Relaxed point defects in GaAgAs2SeLi4 (Cccm)

Each is one defect in a periodic cell, named by the atoms that it adds and removes. Nearby atoms may have rearranged, and its site needn't be the most stable one. Unless it was free, the lattice is the bulk crystal's, which may come from another functional.

One Se vacancy (Ag8As16Ga8Li32Se7), relaxed in HSE06:
71
Lattice="3.0528 9.0293 6.0743 3.0528 -9.0293 6.0743 12.2111 0 0" pbc="T T T"
Ga 6.117 0.026 1.533
Ag 9.204 -0.029 1.497
Ga 12.226 -0.014 1.508
Ag 3.039 0.072 1.53
Se 4.586 -4.504 3.04
As 7.449 -1.486 3.031
As 13.556 -1.531 3.005
As 10.868 1.486 3.043
Se 7.625 4.523 3.049
Se 13.731 4.504 3.034
As 4.761 1.531 3.07
Li 6.113 -6.057 4.549
Li 3.043 -5.907 4.543
Ag 3.067 -0.072 4.544
Ga 12.199 -0.026 4.541
Li 2.955 2.877 4.508
Li 6.184 6.155 4.526
Li 12.215 -6.054 4.561
Li 9.172 -5.925 4.552
Li 6.115 -3.118 4.557
Li 12.195 -3.118 4.556
Li 3.055 -2.973 4.571
Li 9.154 -2.948 4.557
Ga 6.09 0.014 4.566
Ag 9.113 0.029 4.578
Li 9.141 2.972 4.559
Li 12.197 3.11 4.553
Li 6.024 3.209 4.574
Li 3.096 5.832 4.557
Li 9.16 5.91 4.574
Li 12.224 6.07 4.557
As 4.377 -7.514 6.049
As 13.562 1.482 6.035
As 10.528 -7.546 6.062
Se 7.639 -4.524 6.072
Se 13.731 -4.505 6.076
As 4.782 -1.516 6.1
As 10.842 -1.483 6.087
As 7.375 1.553 6.081
Se 10.685 4.515 6.074
As 7.808 7.547 6.114
As 13.995 7.476 6.067
Li 6.104 -6.057 7.577
Li 12.215 -6.081 7.592
Li 9.174 -5.911 7.592
Li 15.254 -5.912 7.591
Li 6.116 -3.122 7.605
Li 12.198 -3.104 7.597
Li 9.154 -2.975 7.587
Li 15.256 -2.973 7.6
Ga 6.106 -0.002 7.606
Ag 9.09 0.012 7.602
Ga 12.211 -0.004 7.587
Ag 15.255 -0.017 7.586
Li 15.185 2.874 7.623
Li 9.145 2.959 7.592
Li 12.209 3.12 7.574
Li 6.062 3.197 7.592
Li 15.346 5.82 7.574
Li 9.172 5.919 7.595
Li 12.228 6.057 7.589
Li 6.203 6.152 7.641
As 7.451 -1.531 9.148
As 13.548 -1.497 9.117
As 4.76 1.531 9.075
As 10.875 1.497 9.105
Se 13.745 4.506 9.1
Ga 6.105 0.002 10.617
Ag 9.168 0.017 10.637
Ga 12.212 0.004 10.636
Ag 15.332 -0.012 10.621
